Relaxed point defects in VReSi4 (P6422)

Each is one defect in a periodic cell, named by the atoms that it adds and removes. Nearby atoms may have rearranged, and its site needn't be the most stable one. Unless it was free, the lattice is the bulk crystal's, which may come from another functional.

One interstitial H atom (HRe9Si36V9, net moment 1 μB), relaxed in r2SCAN with the lattice free:
55
Lattice="-6.7428 -3.8987 0.0031 6.7415 -3.8964 0.0147 0.0111 -0.0296 13.0363" pbc="T T T"
Si 0.011 -6.508 0.014
Si -2.238 -5.153 0.011
Si 2.26 -5.146 0.014
V -4.484 -3.884 0.004
V 0.012 -3.883 0.012
V 4.509 -3.875 0.021
Si -2.233 -2.615 0.014
Si 2.26 -2.611 0.009
Si 0.017 -1.258 0.013
Si -1.106 -7.13 2.182
Re -3.361 -5.827 2.172
Re 1.136 -5.821 2.177
Si -5.61 -4.533 2.16
Si -1.121 -4.52 2.174
Si 3.376 -4.52 2.182
Si -3.355 -3.234 2.174
Si 1.143 -3.23 2.178
Re -1.114 -1.929 2.174
V -1.128 -5.821 4.323
Si 1.167 -4.501 4.341
Si -5.599 -3.255 4.286
Si -1.153 -3.232 4.339
Si 3.36 -3.232 4.349
V 1.145 -1.907 4.335
V 3.375 -5.821 4.355
Si -3.343 -4.515 4.353
Si 5.652 -4.508 4.353
Si 0.036 -6.49 6.36
Si -2.228 -5.176 6.529
Si 2.239 -5.17 6.534
Re -4.506 -3.876 6.529
Re -0.025 -3.859 6.464
Re 4.507 -3.872 6.529
Si -2.255 -2.591 6.518
Si 2.245 -2.585 6.517
Si -0.003 -1.264 6.519
H -0.249 -6.167 7.942
V -3.359 -5.859 8.704
Si 3.326 -4.56 8.705
Si -1.143 -4.504 8.712
Si -3.34 -3.276 8.709
Si 1.149 -3.277 8.686
V -1.122 -1.962 8.697
Si 1.109 -0.666 8.707
V 1.141 -5.913 8.774
Si 5.55 -3.367 8.797
Re -1.108 -5.865 10.879
Si -3.342 -4.559 10.877
Si 1.156 -4.557 10.883
Si -5.596 -3.279 10.881
Si -1.107 -3.271 10.887
Si 3.39 -3.27 10.883
Re -3.332 -1.965 10.894
Re 1.144 -1.973 10.877
Si -1.095 -0.688 10.913
